Relaxed surfaces of AlYBi2Sr4O12 (R-3)

Miller indices refer to the conventional cell with roughly a = 5.8 Å, c = 28.0 Å. A slab's termination, or an adsorbate's site, needn't be the most stable one. Unless it was free, the lattice is the bulk crystal's, which may come from another functional.

A (10-14) slab (3 Al, 6 Bi, 36 O, 12 Sr and 3 Y atoms), relaxed in r2SCAN+rVV10 with the first 28 atoms held:
60
Lattice="5.7845 0 0 0 11.5658 0 0 0 31.3015" pbc="T T F"
O 5.38 0.089 13.505
Sr 2.892 0.177 13.478
O 3.246 2.918 13.483
Sr 0 2.919 13.583
Sr 2.892 5.747 13.628
O 5.43 5.748 13.728
Sr 0 8.49 13.734
O 3.296 8.578 13.707
O 1.673 1.358 15.299
O 1.198 4.259 15.379
O 1.552 6.946 15.422
O 1.269 9.797 15.431
Bi 2.892 2.994 15.576
Al 0 5.78 15.651
Bi 2.892 8.565 15.726
Y 0 11.563 15.651
O 4.515 1.763 15.871
O 4.233 4.613 15.879
O 4.587 7.301 15.923
O 4.111 10.201 16.002
O 2.488 2.982 17.594
Sr 0 3.07 17.568
O 0.354 5.811 17.573
Sr 2.892 5.812 17.673
Sr 0 8.64 17.718
O 2.538 8.641 17.818
Sr 2.892 11.383 17.823
O 0.404 11.471 17.797
O 3.515 9.535 8.498
O 2.317 9.167 9.289
Sr 2.776 0.03 9.492
O 0.257 0.084 9.47
Sr 5.678 9.14 9.53
O 4.133 1.862 11.2
O 4.717 7.549 11.182
O 4.025 10.551 11.293
Bi 5.671 0.223 11.454
Y 2.869 8.678 11.486
O 2.024 4.365 11.632
Bi 0.073 5.753 11.57
Al 2.738 2.803 11.785
O 1.18 10.16 11.796
O 1.442 1.587 11.898
O 1.512 7.099 12.038
O 4.273 4.461 19.263
O 4.342 9.972 19.404
O 4.604 1.399 19.505
Al 3.047 8.756 19.516
Bi 5.712 5.806 19.731
O 3.76 7.194 19.67
Y 2.916 2.881 19.816
Bi 0.113 11.336 19.847
O 1.759 1.008 20.009
O 1.067 4.011 20.119
O 1.651 9.698 20.101
Sr 0.107 2.419 21.772
Sr 3.009 11.529 21.81
O 5.528 11.475 21.831
O 3.467 2.392 22.012
O 2.269 2.024 22.803

A (10-14) slab (3 Al, 6 Bi, 36 O, 12 Sr and 3 Y atoms), relaxed in r2SCAN+rVV10 with the first 20 atoms held:
60
Lattice="5.7845 0 0 0 11.5658 0 0 0 26.1035" pbc="T T F"
O 5.38 0.089 11.816
Sr 2.892 0.177 11.79
O 3.246 2.918 11.795
Sr 0 2.919 11.895
Sr 2.892 5.747 11.94
O 5.43 5.748 12.04
Sr 0 8.49 12.045
O 3.296 8.578 12.019
O 1.673 1.358 13.611
O 1.198 4.259 13.69
O 1.552 6.946 13.734
O 1.269 9.797 13.742
Bi 2.892 2.994 13.888
Al 0 5.78 13.962
Bi 2.892 8.565 14.037
Y 0 11.563 13.962
O 4.515 1.763 14.182
O 4.233 4.613 14.191
O 4.587 7.301 14.234
O 4.111 10.201 14.314
O 2.402 8.939 7.673
O 0.299 0.342 7.767
O 0.314 5.629 7.845
Sr 0.13 8.363 7.904
O 2.638 2.935 8.025
Sr 2.787 11.518 7.956
Sr 0.187 2.836 8.093
Sr 2.851 5.318 8.065
O 4.701 9.907 9.451
O 4.085 6.825 9.588
O 4.027 1.266 9.684
O 4.489 3.995 9.725
Bi 0 0.066 9.798
Y 2.906 8.67 9.768
Al 2.912 2.807 9.862
Bi 5.762 5.657 9.929
O 1.317 1.741 10.145
O 1.11 7.397 10.073
O 1.709 10.493 10.087
O 1.681 4.443 10.154
Sr 2.907 5.75 15.906
O 0.339 5.773 15.869
O 2.576 3.112 15.953
O 2.375 8.354 16.017
Sr 5.702 8.751 15.979
Sr 2.87 0.171 16.133
Sr 0.002 3.05 16.056
O 0.405 11.258 16.207
O 4.026 10.033 17.479
O 4.336 1.47 17.648
O 4.159 7.232 17.677
Al 2.806 8.378 17.732
O 4.613 4.428 17.883
Bi 0.084 6.02 17.903
O 1.354 1.652 17.991
Y 2.903 3.046 18.13
Bi 5.778 0.106 18.242
O 1.159 7.773 18.224
O 1.718 4.886 18.26
O 2.808 10.04 18.37

A (10-17) slab (4 Al, 8 Bi, 48 O, 16 Sr and 4 Y atoms), relaxed in r2SCAN+rVV10 with the first 32 atoms held:
80
Lattice="5.7845 0 0 -2.8923 15.0262 0 0 0 27.6275" pbc="T T F"
Sr 0 14.444 11.543
O -1.269 7.324 11.637
O 2.538 14.473 11.638
Y 0 5.565 11.906
O 1.269 3.805 12.174
O 0.354 11.683 12.173
Sr 2.892 11.711 12.269
O 4.111 4.35 12.614
Bi 2.892 2.701 12.793
O 1.552 1.06 12.942
Sr 0 9.043 12.914
O 2.488 8.966 12.963
O 4.587 1.538 13.327
Al 0 0 13.48
O -1.694 13.489 13.632
Sr 2.892 5.983 14.045
O 0.404 6.06 13.996
O 1.34 13.966 14.017
Bi 0 12.325 14.166
O -1.219 10.676 14.345
Sr 0 3.315 14.69
O 2.538 3.343 14.786
O 1.623 11.221 14.785
Y 2.892 9.462 15.053
O 0.354 0.553 15.321
O 4.162 7.702 15.322
Sr 2.892 0.582 15.417
O 1.219 8.247 15.762
Bi 0 6.598 15.941
O 4.444 4.957 16.09
O -0.404 12.863 16.111
Sr 2.892 12.94 16.062
O 1.097 6.096 7.615
O 3.25 12.974 7.717
O 3.945 3.472 7.785
Bi -0.065 4.475 7.966
Sr -0.036 12.943 7.977
O -0.243 10.642 8.577
Sr 3.042 10.63 8.675
Y 2.894 1.732 8.785
O 1.241 3.24 8.901
O 1.255 14.989 8.889
O 3.21 8.038 9.032
Sr -0.016 8.031 9.167
O 1.341 0.387 9.438
Sr 2.745 5.335 9.546
Bi 2.885 13.851 9.552
O -0.644 5.321 9.712
O 1.523 12.278 9.896
O -1.258 12.658 10.239
Al 0.004 11.115 10.373
O 1.241 9.653 10.571
O 3.346 2.132 10.795
O -1.519 10.067 10.938
Sr 0.062 1.973 10.988
Bi 2.9 8.43 11.046
O 1.621 6.798 11.118
O 1.642 5.44 16.529
Al 2.932 3.895 16.637
O 4.123 2.329 16.696
Sr 0.111 10.121 16.903
O 3.485 10.182 17.016
O 1.363 2.799 17.081
Bi 0.016 1.191 17.396
O 1.599 14.608 17.516
O -0.559 7.179 17.856
O 1.699 0.074 17.97
Y 0.006 13.304 18.228
O 1.574 11.756 18.284
O 3.189 4.326 18.43
Sr 2.773 6.775 18.353
Sr -0.044 4.464 18.542
O 1.375 9.023 18.904
Bi 3.005 10.402 18.947
Sr 2.954 2.047 19.011
O -1.36 11.844 19.147
O -0.337 2.029 19.242
Al 0 7.954 19.374
O -1.57 8.805 19.667
O 0.686 6.48 19.963

A (0001) slab (4 Al, 8 Bi, 48 O, 16 Sr and 4 Y atoms), relaxed in r2SCAN+rVV10 with the first 42 atoms held:
80
Lattice="5.7845 0 0 0 10.0191 0 0 0 34.2843" pbc="T T F"
Y 2.892 1.67 12.421
Y 0 6.679 12.421
O 1.623 0.47 13.736
O 4.566 1.17 13.736
O 2.488 3.369 13.736
O 4.515 5.48 13.736
O 1.673 6.18 13.736
O 5.38 8.378 13.736
Sr 0 3.34 13.823
Sr 2.892 8.349 13.823
Bi 0 0 14.911
Bi 2.892 5.01 14.911
Sr 2.892 1.67 16.001
Sr 0 6.679 16.001
O 0.354 1.752 16.058
O 4.233 3.827 16.058
O 1.198 4.44 16.058
O 3.246 6.762 16.058
O 1.34 8.836 16.058
O 4.09 9.45 16.058
Al 0 3.34 17.142
Al 2.892 8.349 17.142
O 4.587 2.239 18.227
O 1.552 2.853 18.227
O 5.43 4.927 18.227
O 1.694 7.249 18.227
O 4.444 7.862 18.227
O 2.538 9.937 18.227
Sr 0 0 18.283
Sr 2.892 5.01 18.283
Bi 2.892 1.67 19.373
Bi 0 6.679 19.373
O 4.111 0.5 20.549
O 1.269 1.199 20.549
Sr 0 3.34 20.462
O 3.296 3.311 20.549
O 1.219 5.509 20.549
O 4.162 6.209 20.549
O 0.404 8.32 20.549
Sr 2.892 8.349 20.462
Y 0 0 21.863
Y 2.892 5.01 21.863
Al 0.095 9.967 8.428
O 5.332 1.529 8.645
O 4.796 8.679 8.609
O 1.78 9.78 8.582
O 1.573 3.944 8.845
Sr 5.749 6.355 8.816
Sr 2.946 1.998 8.915
O 4.381 4.324 8.884
O 2.382 6.789 8.862
Bi 0.005 3.313 9.933
Bi 2.919 8.413 9.873
Sr 2.899 5.076 10.771
O 3.453 0.078 10.912
O 4.229 7.26 11.018
O 1.205 2.034 11.078
O 4.218 2.84 11.209
O 0.423 4.976 11.163
O 1.424 8.094 11.335
Sr 5.775 10.005 11.591
Sr 2.902 1.684 22.693
O 1.468 3.595 22.949
O 2.469 6.713 23.121
O 4.459 8.849 23.075
O 1.687 9.655 23.206
O 4.448 4.429 23.267
O 5.224 1.592 23.372
Sr 5.777 6.613 23.513
Bi 5.757 3.276 24.412
Bi 2.887 8.376 24.352
O 0.511 4.9 25.423
O 4.296 7.365 25.4
O 1.32 7.745 25.439
Sr 5.731 9.691 25.369
Sr 2.928 5.334 25.469
O 3.344 0.141 25.64
O 1.112 1.909 25.703
O 3.881 3.01 25.675
Al 2.798 1.722 25.856

A (11-26) slab (5 Al, 10 Bi, 60 O, 20 Sr and 5 Y atoms), relaxed in r2SCAN+rVV10 with the first 36 atoms held:
100
Lattice="10.0191 0 0 3.3397 11.0732 0 0 0 27.5958" pbc="T T F"
O 8.378 2.336 11.674
O 5.509 10.319 11.684
O 11.219 10.293 11.727
O 9.45 4.99 11.786
O 3.827 4.915 11.908
Sr 5.01 7.514 11.928
Sr 3.34 2.199 12.064
Bi 11.689 8.443 12.497
Bi 10.019 3.127 12.633
Sr 8.349 9.371 13.066
Sr 6.679 4.056 13.202
O 7.862 6.655 13.222
O 2.239 6.58 13.343
O 0.47 1.277 13.402
O 6.18 1.251 13.445
O 1.752 3.92 13.533
O 3.311 9.234 13.456
Al 3.34 5.03 13.798
Y 5.01 10.566 13.798
O 3.369 0.825 14.14
O 4.927 6.139 14.062
O 6.209 8.782 14.194
O 10.519 8.809 14.151
O 4.44 3.479 14.253
O 8.836 3.405 14.374
Sr 10.019 6.003 14.394
Sr 8.349 0.688 14.53
Bi 6.679 6.932 14.963
Bi 5.01 1.616 15.099
Sr 3.34 7.86 15.532
Sr 1.67 2.546 15.668
O 2.853 5.144 15.688
O 7.249 5.069 15.809
O 8.32 7.723 15.922
O 4.51 10.813 15.912
O 8.82 10.839 15.868
Bi 10.307 6.134 7.66
O 10.287 4.154 8.067
O 7.694 9.337 8.319
O 6.084 4.141 8.436
Sr 4.946 1.705 8.599
Sr 6.667 7.061 8.596
O 2.011 6.423 8.678
O 12.115 9.128 8.677
O 9.217 1.588 8.879
Y 1.374 2.491 8.894
O 2.623 0.714 9.043
O 7.833 1.18 9.24
O 3.325 3.458 9.232
Al 3.147 7.812 9.153
O 4.827 8.92 9.243
O 8.979 6.432 9.302
O 4.489 6.505 9.451
Sr 9.866 9.01 9.531
Sr 8.241 3.768 9.584
Bi 6.552 9.967 9.9
Bi 4.912 4.595 10.06
Sr 13.183 10.672 10.138
O 8.338 10.971 10.609
O 5.507 2.771 10.905
Sr 11.677 5.514 10.921
O 2.825 7.849 10.938
O 7.345 8.134 10.926
O 1.195 2.897 10.952
O 6.775 5.475 10.952
Y 6.766 1.022 11.339
Al 8.323 6.547 11.389
O 9.925 7.637 11.637
O 6.773 2.422 15.959
Al 8.376 3.512 16.207
Y 9.932 9.037 16.257
O 9.923 4.584 16.644
O 5.485 7.162 16.643
O 9.353 1.925 16.67
O 3.854 2.21 16.658
Sr 5.021 4.545 16.675
O 11.191 7.288 16.691
O 11.7 10.161 16.986
Bi 1.767 5.464 17.536
Sr 6.856 10.461 17.458
Bi 0.127 0.092 17.696
Sr 8.457 6.291 18.012
Sr 6.833 1.049 18.065
O 2.19 3.554 18.145
O 7.72 3.628 18.294
O 1.853 1.14 18.353
Al 3.532 2.247 18.443
O 3.354 6.602 18.364
O 8.865 8.879 18.356
O 4.056 9.345 18.553
Y 5.306 7.568 18.702
O 7.482 8.471 18.717
O 4.583 0.931 18.918
O 4.668 3.636 18.917
Sr 10.031 2.998 19
Sr 11.753 8.354 18.997
O 10.614 5.918 19.159
O 9.004 0.722 19.277
O 6.411 5.905 19.529
Bi 6.391 3.925 19.935

A (10-14) slab (5 Al, 10 Bi, 60 O, 20 Sr and 5 Y atoms), relaxed in r2SCAN+rVV10 with the first 40 atoms held:
100
Lattice="5.7845 0 0 0 11.5658 0 0 0 34.2829" pbc="T T F"
O 1.673 1.358 13.611
O 1.198 4.259 13.69
O 1.552 6.946 13.734
O 1.269 9.797 13.742
Bi 2.892 2.994 13.888
Al 0 5.78 13.962
Bi 2.892 8.565 14.037
Y 0 11.563 13.962
O 4.515 1.763 14.182
O 4.233 4.613 14.191
O 4.587 7.301 14.234
O 4.111 10.201 14.314
O 2.488 2.982 15.906
Sr 0 3.07 15.879
O 0.354 5.811 15.885
Sr 2.892 5.812 15.985
Sr 0 8.64 16.03
O 2.538 8.641 16.13
Sr 2.892 11.383 16.135
O 0.404 11.471 16.109
O 4.566 4.251 17.701
O 4.162 1.124 17.832
O 4.09 7.152 17.78
O 4.444 9.839 17.823
Bi 0 5.887 17.977
Y 2.892 2.89 18.052
Al 2.892 8.673 18.052
Bi 0 11.458 18.127
O 1.623 4.656 18.272
O 1.34 7.506 18.281
O 1.694 10.194 18.324
O 1.219 1.528 18.403
O 5.38 5.875 19.996
Sr 2.892 5.963 19.969
O 3.246 8.704 19.974
Sr 0 8.705 20.074
Sr 2.892 11.533 20.12
Sr 0 2.71 20.225
O 3.296 2.798 20.198
O 5.43 11.534 20.219
O 2.378 8.955 7.637
O 0.302 0.378 7.814
O 0.329 5.564 7.83
Sr 0.13 8.337 7.841
Sr 2.818 0.001 8.003
O 2.663 2.834 8.1
Sr 2.864 5.234 8.078
Sr 0.198 2.817 8.167
O 4.721 9.881 9.365
O 4.076 6.8 9.534
Y 2.91 8.657 9.709
Bi 0.019 0.019 9.832
O 4.048 1.235 9.84
O 4.486 3.989 9.764
Al 2.916 2.761 9.941
Bi 5.765 5.663 9.91
O 1.092 7.411 10.024
O 1.763 10.497 10.085
O 1.669 4.431 10.169
O 1.303 1.716 10.253
O 3.246 2.984 11.837
O 5.391 11.329 11.828
Sr 2.903 0.058 11.904
Sr 5.773 2.971 11.933
Sr 2.906 5.755 11.961
O 5.451 5.806 12.014
O 3.252 8.549 11.977
Sr 5.782 8.531 12.023
O 1.523 1.176 21.811
O 1.251 10.046 21.842
O 1.219 4.023 21.879
O 1.725 7.119 21.972
Al 0.021 0.017 22.112
Bi 2.927 8.806 22.09
Bi 2.849 2.802 22.173
Y 5.766 5.779 22.21
O 4.275 10.408 22.297
O 4.557 1.538 22.395
O 4.026 4.463 22.536
O 4.535 7.565 22.456
O 0.353 0.018 24.021
Sr 2.944 11.557 24.058
O 2.343 2.562 24.161
Sr 5.662 2.97 24.159
Sr 0.039 8.86 24.249
O 2.616 8.992 24.153
Sr 2.858 5.998 24.325
O 0.394 5.443 24.41
O 3.996 4.263 25.67
O 4.152 1.473 25.825
O 4.352 7.285 25.843
Al 2.795 2.625 25.876
Bi 0.095 0.267 26.064
O 1.373 7.445 26.129
O 4.626 10.244 26.057
Y 2.916 8.864 26.314
O 1.15 2.021 26.39
Bi -0.001 5.91 26.431
O 1.718 10.694 26.442
O 2.763 4.276 26.543
